Relaxed surfaces of ZnRu5Si4 (R-3m)

Miller indices refer to the conventional cell with roughly a = 4.1 Å, c = 25.4 Å. A slab's termination, or an adsorbate's site, needn't be the most stable one. Unless it was free, the lattice is the bulk crystal's, which may come from another functional.

A (0001) slab (20 Ru, 16 Si and 4 Zn atoms), relaxed in r2SCAN:
40
Lattice="4.1233 0 0 0 7.1418 0 0 0 31.3729" pbc="T T F"
Zn 0 0.033 7.199
Ru 2.062 6.025 8.201
Ru 0 2.36 8.261
Si 0 4.768 8.833
Si 2.062 1.241 8.919
Ru 2.062 3.66 9.786
Ru 0 7.096 9.9
Si 0 2.392 10.62
Si 2.062 5.972 10.599
Ru 2.062 1.258 11.383
Ru 0 4.719 11.518
Si 2.062 3.578 12.234
Si 0 0.007 12.292
Ru 2.062 6.023 13.023
Ru 0 2.317 13.072
Si 0 4.767 14.035
Si 2.062 1.191 14.064
Ru 2.062 3.6 14.693
Ru 0 7.108 14.768
Zn 0 2.392 15.679
Zn 2.062 5.94 15.694
Ru 2.062 1.224 16.605
Ru 0 4.732 16.68
Si 2.062 3.565 17.338
Si 0 7.141 17.309
Ru 0 2.309 18.35
Ru 2.062 6.015 18.301
Si 2.062 1.184 19.08
Si 0 4.754 19.139
Ru 2.062 3.613 19.855
Ru 0 7.074 19.99
Si 0 2.36 20.773
Si 2.062 5.94 20.753
Ru 2.062 1.236 21.473
Ru 0 4.672 21.587
Si 2.062 3.564 22.539
Si 0 7.091 22.454
Ru 2.062 5.972 23.112
Ru 0 2.307 23.172
Zn 2.062 1.158 24.174

A (10-17) slab (50 Ru, 40 Si and 10 Zn atoms), relaxed in r2SCAN:
100
Lattice="8.2466 0 0 -2.0616 11.8859 0 0 0 27.153" pbc="T T F"
Ru 0 9.144 7.418
Si 1.992 10.487 7.563
Si 6.237 10.463 7.577
Ru 2.027 0.091 7.809
Ru 4.134 11.839 7.815
Si 4.095 1.532 8.039
Si 0.005 1.557 8.05
Zn -0.015 4.421 8.174
Zn 4.121 4.451 8.167
Ru 6.159 2.817 8.27
Ru 2.066 2.883 8.353
Ru 2.029 5.888 8.771
Ru 6.2 5.875 8.767
Si -0.007 7.252 8.951
Si 4.114 7.177 9.099
Ru 6.084 8.74 9.239
Ru 2.148 8.764 9.253
Si 4.12 10.135 9.491
Si -0.003 10.192 9.502
Ru 2.025 11.597 9.757
Ru 6.21 11.568 9.807
Si 6.18 1.123 9.985
Si 2.054 1.159 10.01
Ru -0.09 2.517 10.34
Ru 4.193 2.511 10.377
Si 2.057 4.083 10.426
Si 6.176 4.087 10.372
Ru 4.102 5.353 10.813
Ru 0.008 5.355 10.872
Zn 2.047 6.878 11.056
Zn 6.19 6.867 11.058
Ru -0.011 8.413 11.195
Ru 4.126 8.364 11.297
Si 6.162 9.704 11.542
Si 2.075 9.705 11.556
Ru 4.096 11.263 11.675
Ru 0.021 11.302 11.768
Si 4.121 0.772 12.048
Si 0.004 0.794 12.051
Ru 2.028 2.255 12.206
Ru 6.208 2.138 12.397
Si -0.014 3.632 12.571
Si 4.122 3.621 12.575
Ru 6.114 4.976 12.849
Ru 2.132 5.012 12.91
Si 0.002 6.522 13.012
Si 4.121 6.542 13.001
Ru 2.019 7.882 13.398
Ru 6.221 7.859 13.425
Zn -0.008 9.394 13.553
Zn 4.131 9.372 13.6
Ru 6.149 10.906 13.728
Ru 2.104 10.884 13.755
Si 6.183 0.358 14.141
Si 2.064 0.337 14.152
Ru 4.053 1.867 14.243
Ru 0.071 1.904 14.304
Si 6.199 3.247 14.582
Si 2.063 3.259 14.578
Ru -0.023 4.741 14.756
Ru 4.157 4.624 14.947
Si 2.064 6.107 15.105
Si 6.181 6.086 15.102
Ru 4.102 7.464 15.385
Ru 0.027 7.503 15.478
Si 2.048 9.061 15.597
Si 6.208 9.062 15.611
Ru -0.003 10.401 15.856
Ru 4.134 10.352 15.958
Zn 4.138 0.001 16.097
Zn 8.242 0.012 16.095
Ru 2.083 1.527 16.34
Ru 6.177 1.524 16.281
Si 4.128 2.797 16.727
Si 0.009 2.792 16.781
Ru 1.992 4.369 16.776
Ru 6.275 4.363 16.813
Si 4.131 5.721 17.143
Si 0.005 5.757 17.168
Ru 6.16 7.197 17.346
Ru 2.098 7.168 17.396
Si 0.003 8.63 17.662
Si 4.127 8.573 17.651
Ru 1.976 10.001 17.9
Ru 6.286 10.025 17.914
Si 0.01 11.588 18.054
Si 4.13 11.513 18.202
Ru -0.016 1.004 18.386
Ru 4.156 0.992 18.382
Ru 4.119 3.996 18.8
Ru 0.026 4.063 18.883
Zn 2.064 2.429 18.986
Zn 6.2 2.458 18.979
Si 2.09 5.348 19.114
Si 6.18 5.322 19.103
Ru 4.158 6.789 19.344
Ru -0.011 6.927 19.338
Si 2.131 8.278 19.589
Si 6.132 8.302 19.576
Ru 4.123 9.622 19.735
